Relaxed structures from a DFT study of the etch step *ReF2 + *F → ReF3(g) (the Re is an adatom, and takes F from the terrace) on Re(0001) with 3.8 F per nm² on its terrace

They can include metastable forms and reference structures, such as a clean host or a free molecule. Learned potentials proposed many of the starting structures, and made any amorphous part.

A slab (F6Re65), relaxed in r2SCAN+rVV10 with the first 32 atoms held:
71
Lattice="11.006 0 0 -5.503 9.5315 0 0 0 22.5" pbc="T T F"
Re 0 1.589 6
Re 2.752 1.589 6
Re 5.503 1.589 6
Re 8.255 1.589 6
Re -1.376 3.971 6
Re 1.376 3.971 6
Re 4.127 3.971 6
Re 6.879 3.971 6
Re -2.752 6.354 6
Re 0 6.354 6
Re 2.752 6.354 6
Re 5.503 6.354 6
Re -4.127 8.737 6
Re -1.376 8.737 6
Re 1.376 8.737 6
Re 4.127 8.737 6
Re 1.376 0.794 8.226
Re 4.127 0.794 8.226
Re 6.879 0.794 8.226
Re 9.63 0.794 8.226
Re 0 3.177 8.226
Re 2.752 3.177 8.226
Re 5.503 3.177 8.226
Re 8.255 3.177 8.226
Re -1.376 5.56 8.226
Re 1.376 5.56 8.226
Re 4.127 5.56 8.226
Re 6.879 5.56 8.226
Re -2.752 7.943 8.226
Re 0 7.943 8.226
Re 2.752 7.943 8.226
Re 5.503 7.943 8.226
Re 0.003 1.586 10.496
Re 2.749 1.584 10.492
Re 5.511 1.583 10.524
Re 8.254 1.59 10.52
Re -1.373 3.987 10.516
Re 4.126 3.977 10.517
Re 6.885 3.967 10.537
Re -2.739 6.346 10.543
Re -0.011 6.344 10.473
Re 2.76 6.349 10.508
Re 5.5 6.35 10.507
Re -4.13 8.737 10.51
Re -1.377 8.732 10.533
Re 1.376 8.745 10.516
Re 4.126 8.741 10.54
Re 1.376 3.973 10.569
Re 1.391 0.818 12.575
Re 4.151 0.841 12.621
Re 6.886 0.793 12.605
Re 9.633 0.847 12.606
Re 5.46 3.129 12.604
Re 8.301 3.138 12.603
Re -0.031 3.158 12.591
Re 4.086 5.539 12.599
Re 6.849 5.64 12.604
Re -2.831 7.918 12.61
Re 0.054 7.927 12.607
Re 2.692 7.929 12.606
Re 5.556 7.899 12.614
Re 2.786 3.126 12.737
Re -1.367 5.561 12.747
Re 1.346 5.622 12.715
F 6.876 3.997 14.041
F -1.4 8.709 14.06
F 4.148 8.719 14.066
Re 1.828 4.247 14.611
F -1.595 5.558 14.664
F 0.23 3.31 15.024
F 3.143 5.022 15.679

A slab (F6Re65), relaxed in r2SCAN+rVV10 with the first 32 atoms held:
71
Lattice="11.006 0 0 -5.503 9.5315 0 0 0 22.5" pbc="T T F"
Re 0 1.589 6
Re 2.752 1.589 6
Re 5.503 1.589 6
Re 8.255 1.589 6
Re -1.376 3.971 6
Re 1.376 3.971 6
Re 4.127 3.971 6
Re 6.879 3.971 6
Re -2.752 6.354 6
Re 0 6.354 6
Re 2.752 6.354 6
Re 5.503 6.354 6
Re -4.127 8.737 6
Re -1.376 8.737 6
Re 1.376 8.737 6
Re 4.127 8.737 6
Re 1.376 0.794 8.226
Re 4.127 0.794 8.226
Re 6.879 0.794 8.226
Re 9.63 0.794 8.226
Re 0 3.177 8.226
Re 2.752 3.177 8.226
Re 5.503 3.177 8.226
Re 8.255 3.177 8.226
Re -1.376 5.56 8.226
Re 1.376 5.56 8.226
Re 4.127 5.56 8.226
Re 6.879 5.56 8.226
Re -2.752 7.943 8.226
Re 0 7.943 8.226
Re 2.752 7.943 8.226
Re 5.503 7.943 8.226
Re -0.001 1.585 10.507
Re 2.745 1.587 10.548
Re 5.504 1.588 10.509
Re -1.384 3.967 10.52
Re 1.384 3.976 10.502
Re 4.117 3.974 10.505
Re 6.885 3.967 10.53
Re 0 6.348 10.467
Re -2.754 6.364 10.537
Re 5.504 6.355 10.484
Re -1.383 8.741 10.523
Re 1.378 8.736 10.5
Re 4.124 8.732 10.502
Re 8.254 1.586 10.558
Re 2.746 6.361 10.597
Re -4.116 8.743 10.559
Re 0.01 7.936 12.541
Re 4.204 0.778 12.617
Re 6.796 0.761 12.627
Re 9.676 0.776 12.606
Re -0.004 3.194 12.563
Re 2.756 3.239 12.58
Re 5.512 3.204 12.578
Re 8.265 3.193 12.638
Re -1.361 5.531 12.605
Re 6.85 5.511 12.632
Re 5.468 7.905 12.558
Re 2.76 7.961 12.628
Re 1.29 0.833 12.662
Re -2.686 7.934 12.68
Re 1.297 5.545 12.758
Re 4.191 5.555 12.76
F 8.252 1.522 14.1
F 2.762 1.592 14.079
F -4.153 8.734 14.122
F -2.74 6.307 14.167
Re 2.741 5.851 14.631
F 2.758 7.736 14.992
F 2.736 4.397 15.795

A slab (F6Re65), relaxed in r2SCAN+rVV10 with the first 32 atoms held:
71
Lattice="11.006 0 0 -5.503 9.5315 0 0 0 22.5" pbc="T T F"
Re 0 1.589 6
Re 2.752 1.589 6
Re 5.503 1.589 6
Re 8.255 1.589 6
Re -1.376 3.971 6
Re 1.376 3.971 6
Re 4.127 3.971 6
Re 6.879 3.971 6
Re -2.752 6.354 6
Re 0 6.354 6
Re 2.752 6.354 6
Re 5.503 6.354 6
Re -4.127 8.737 6
Re -1.376 8.737 6
Re 1.376 8.737 6
Re 4.127 8.737 6
Re 1.376 0.794 8.226
Re 4.127 0.794 8.226
Re 6.879 0.794 8.226
Re 9.63 0.794 8.226
Re 0 3.177 8.226
Re 2.752 3.177 8.226
Re 5.503 3.177 8.226
Re 8.255 3.177 8.226
Re -1.376 5.56 8.226
Re 1.376 5.56 8.226
Re 4.127 5.56 8.226
Re 6.879 5.56 8.226
Re -2.752 7.943 8.226
Re 0 7.943 8.226
Re 2.752 7.943 8.226
Re 5.503 7.943 8.226
Re 0.001 1.586 10.508
Re 2.749 1.586 10.482
Re 5.514 1.585 10.528
Re -1.377 3.974 10.508
Re 4.124 3.978 10.521
Re 6.884 3.967 10.542
Re 2.755 6.348 10.521
Re -2.756 6.356 10.513
Re -0.003 6.353 10.482
Re 5.498 6.351 10.506
Re -4.128 8.733 10.513
Re -1.382 8.734 10.529
Re 1.378 8.748 10.529
Re 4.126 8.744 10.542
Re 8.259 1.591 10.567
Re 1.375 3.971 10.589
Re 1.386 0.812 12.565
Re 4.151 0.842 12.61
Re 6.85 0.778 12.638
Re 9.68 0.829 12.643
Re 5.447 3.14 12.61
Re -0.013 3.17 12.609
Re 8.31 3.203 12.643
Re 4.094 5.541 12.6
Re -1.356 5.56 12.565
Re 6.86 5.623 12.595
Re -2.814 7.907 12.624
Re 0.053 7.94 12.609
Re 2.691 7.913 12.61
Re 5.548 7.895 12.595
Re 2.784 3.116 12.754
Re 1.339 5.619 12.754
F 6.855 4.02 14.066
F -1.405 8.72 14.069
F 4.158 8.692 14.066
F 8.287 1.607 14.167
Re 1.828 4.233 14.634
F 0.216 3.301 15.051
F 3.136 4.988 15.73

A slab (F3Re64), relaxed in r2SCAN+rVV10 with the first 32 atoms held:
67
Lattice="11.006 0 0 -5.503 9.5315 0 0 0 22.5" pbc="T T F"
Re 0 1.589 6
Re 2.752 1.589 6
Re 5.503 1.589 6
Re 8.255 1.589 6
Re -1.376 3.971 6
Re 1.376 3.971 6
Re 4.127 3.971 6
Re 6.879 3.971 6
Re -2.752 6.354 6
Re 0 6.354 6
Re 2.752 6.354 6
Re 5.503 6.354 6
Re -4.127 8.737 6
Re -1.376 8.737 6
Re 1.376 8.737 6
Re 4.127 8.737 6
Re 1.376 0.794 8.226
Re 4.127 0.794 8.226
Re 6.879 0.794 8.226
Re 9.63 0.794 8.226
Re 0 3.177 8.226
Re 2.752 3.177 8.226
Re 5.503 3.177 8.226
Re 8.255 3.177 8.226
Re -1.376 5.56 8.226
Re 1.376 5.56 8.226
Re 4.127 5.56 8.226
Re 6.879 5.56 8.226
Re -2.752 7.943 8.226
Re 0 7.943 8.226
Re 2.752 7.943 8.226
Re 5.503 7.943 8.226
Re 0 1.582 10.519
Re 2.751 1.584 10.513
Re 5.503 1.587 10.533
Re -1.382 3.97 10.523
Re 1.372 3.97 10.51
Re 4.13 3.973 10.52
Re 5.501 6.348 10.512
Re -2.754 6.357 10.521
Re -0.002 6.355 10.518
Re 2.755 6.35 10.519
Re -4.121 8.737 10.513
Re 1.372 8.737 10.522
Re 4.124 8.74 10.511
Re 8.253 1.592 10.566
Re 6.881 3.968 10.566
Re -1.382 8.733 10.554
Re 9.676 0.748 12.633
Re 1.347 0.81 12.6
Re 6.858 0.758 12.631
Re 4.128 0.863 12.624
Re 5.423 3.148 12.643
Re 0.03 3.194 12.599
Re 2.754 3.168 12.586
Re -1.353 5.543 12.596
Re 1.362 5.554 12.605
Re 4.109 5.581 12.615
Re 6.878 5.627 12.617
Re -2.817 7.898 12.644
Re 0.047 7.922 12.623
Re 2.752 7.921 12.6
Re 5.501 7.949 12.568
Re 8.313 3.213 12.672
F 8.279 1.563 14.142
F 6.816 4.011 14.11
F -1.413 8.756 14.092

A slab (F6Re65), relaxed in r2SCAN+rVV10 with the first 32 atoms held:
71
Lattice="11.006 0 0 -5.503 9.5315 0 0 0 22.5" pbc="T T F"
Re 0 1.589 6
Re 2.752 1.589 6
Re 5.503 1.589 6
Re 8.255 1.589 6
Re -1.376 3.971 6
Re 1.376 3.971 6
Re 4.127 3.971 6
Re 6.879 3.971 6
Re -2.752 6.354 6
Re 0 6.354 6
Re 2.752 6.354 6
Re 5.503 6.354 6
Re -4.127 8.737 6
Re -1.376 8.737 6
Re 1.376 8.737 6
Re 4.127 8.737 6
Re 1.376 0.794 8.226
Re 4.127 0.794 8.226
Re 6.879 0.794 8.226
Re 9.63 0.794 8.226
Re 0 3.177 8.226
Re 2.752 3.177 8.226
Re 5.503 3.177 8.226
Re 8.255 3.177 8.226
Re -1.376 5.56 8.226
Re 1.376 5.56 8.226
Re 4.127 5.56 8.226
Re 6.879 5.56 8.226
Re -2.752 7.943 8.226
Re 0 7.943 8.226
Re 2.752 7.943 8.226
Re 5.503 7.943 8.226
Re -0.004 6.371 10.442
Re 5.508 6.364 10.443
Re 2.753 1.601 10.526
Re 5.503 1.583 10.505
Re -1.381 3.963 10.526
Re 1.385 3.959 10.534
Re 4.109 3.971 10.529
Re 6.885 3.964 10.515
Re -2.75 6.368 10.493
Re -4.118 8.745 10.507
Re -1.381 8.738 10.54
Re 1.381 8.728 10.516
Re 4.116 8.736 10.521
Re -0.006 1.581 10.557
Re 8.26 1.581 10.572
Re 2.759 6.355 10.571
Re 1.395 0.81 12.598
Re 6.858 0.77 12.597
Re 4.136 0.859 12.607
Re 0.008 3.231 12.634
Re 5.489 3.155 12.579
Re -1.414 5.528 12.567
Re 6.93 5.55 12.577
Re -2.813 7.926 12.64
Re 0.02 7.914 12.593
Re 5.53 7.929 12.557
Re 9.635 0.701 12.687
Re 2.781 3.19 12.699
Re 8.226 3.233 12.656
Re 1.225 5.568 12.673
Re 4.292 5.572 12.7
Re 2.746 7.9 12.651
F 8.226 1.549 14.138
F 0.013 1.601 14.142
F -1.376 8.744 14.09
Re 2.753 5.554 14.548
F 2.739 7.53 14.824
F 2.747 3.576 14.86
F 2.767 5.587 16.438

A slab (F6Re65), relaxed in r2SCAN+rVV10 with the first 32 atoms held:
71
Lattice="11.006 0 0 -5.503 9.5315 0 0 0 22.5" pbc="T T F"
Re 0 1.589 6
Re 2.752 1.589 6
Re 5.503 1.589 6
Re 8.255 1.589 6
Re -1.376 3.971 6
Re 1.376 3.971 6
Re 4.127 3.971 6
Re 6.879 3.971 6
Re -2.752 6.354 6
Re 0 6.354 6
Re 2.752 6.354 6
Re 5.503 6.354 6
Re -4.127 8.737 6
Re -1.376 8.737 6
Re 1.376 8.737 6
Re 4.127 8.737 6
Re 1.376 0.794 8.226
Re 4.127 0.794 8.226
Re 6.879 0.794 8.226
Re 9.63 0.794 8.226
Re 0 3.177 8.226
Re 2.752 3.177 8.226
Re 5.503 3.177 8.226
Re 8.255 3.177 8.226
Re -1.376 5.56 8.226
Re 1.376 5.56 8.226
Re 4.127 5.56 8.226
Re 6.879 5.56 8.226
Re -2.752 7.943 8.226
Re 0 7.943 8.226
Re 2.752 7.943 8.226
Re 5.503 7.943 8.226
Re -0.009 6.369 10.447
Re 2.751 1.603 10.537
Re 5.505 1.581 10.55
Re 8.254 1.582 10.532
Re -1.382 3.963 10.508
Re 1.387 3.966 10.523
Re 4.114 3.962 10.527
Re 6.877 3.966 10.521
Re -2.756 6.365 10.494
Re 5.51 6.374 10.453
Re -1.381 8.745 10.511
Re 1.382 8.731 10.51
Re 4.121 8.727 10.523
Re 0.002 1.578 10.552
Re 2.745 6.353 10.564
Re -4.128 8.748 10.555
Re 6.941 0.745 12.629
Re 4.093 0.791 12.619
Re 9.553 0.762 12.622
Re -0.015 3.207 12.593
Re 5.506 3.212 12.625
Re 8.262 3.199 12.612
Re 6.923 5.529 12.584
Re -1.424 5.556 12.575
Re -2.701 7.914 12.612
Re -0.03 7.922 12.568
Re 2.749 7.914 12.638
Re 5.482 7.888 12.611
Re 1.448 0.838 12.669
Re 2.739 3.212 12.675
Re 1.222 5.561 12.68
Re 4.269 5.568 12.666
F -0.027 1.579 14.103
F 5.517 1.551 14.101
F -4.122 8.7 14.11
Re 2.747 5.556 14.543
F 2.723 3.579 14.85
F 2.76 7.527 14.826
F 2.748 5.594 16.433

A slab (F6Re65), relaxed in r2SCAN+rVV10 with the first 32 atoms held:
71
Lattice="11.006 0 0 -5.503 9.5315 0 0 0 22.5" pbc="T T F"
Re 0 1.589 6
Re 2.752 1.589 6
Re 5.503 1.589 6
Re 8.255 1.589 6
Re -1.376 3.971 6
Re 1.376 3.971 6
Re 4.127 3.971 6
Re 6.879 3.971 6
Re -2.752 6.354 6
Re 0 6.354 6
Re 2.752 6.354 6
Re 5.503 6.354 6
Re -4.127 8.737 6
Re -1.376 8.737 6
Re 1.376 8.737 6
Re 4.127 8.737 6
Re 1.376 0.794 8.226
Re 4.127 0.794 8.226
Re 6.879 0.794 8.226
Re 9.63 0.794 8.226
Re 0 3.177 8.226
Re 2.752 3.177 8.226
Re 5.503 3.177 8.226
Re 8.255 3.177 8.226
Re -1.376 5.56 8.226
Re 1.376 5.56 8.226
Re 4.127 5.56 8.226
Re 6.879 5.56 8.226
Re -2.752 7.943 8.226
Re 0 7.943 8.226
Re 2.752 7.943 8.226
Re 5.503 7.943 8.226
Re -0.01 6.36 10.446
Re 2.746 1.6 10.528
Re 5.503 1.583 10.498
Re 8.255 1.583 10.528
Re -1.387 3.964 10.508
Re 1.391 3.963 10.522
Re 4.105 3.964 10.512
Re 6.878 3.971 10.52
Re 5.513 6.37 10.468
Re -1.383 8.738 10.513
Re 1.378 8.727 10.505
Re 4.121 8.733 10.525
Re 0.002 1.582 10.552
Re -2.754 6.364 10.551
Re 2.748 6.361 10.561
Re -4.123 8.745 10.565
Re 4.15 0.812 12.579
Re 6.867 0.777 12.589
Re 9.563 0.766 12.624
Re -0.028 3.246 12.588
Re 5.509 3.156 12.578
Re 8.228 3.154 12.609
Re -1.364 5.517 12.605
Re 6.869 5.511 12.629
Re 5.462 7.902 12.615
Re -0.005 7.958 12.569
Re 1.436 0.819 12.653
Re 2.762 3.185 12.681
Re 1.245 5.574 12.656
Re 4.25 5.566 12.659
Re 2.756 7.918 12.658
Re -2.701 7.995 12.681
F -0.002 1.659 14.075
F -2.691 6.348 14.122
F -4.172 8.722 14.158
Re 2.746 5.502 14.547
F 2.765 7.482 14.823
F 2.688 3.536 14.86
F 2.777 5.57 16.437
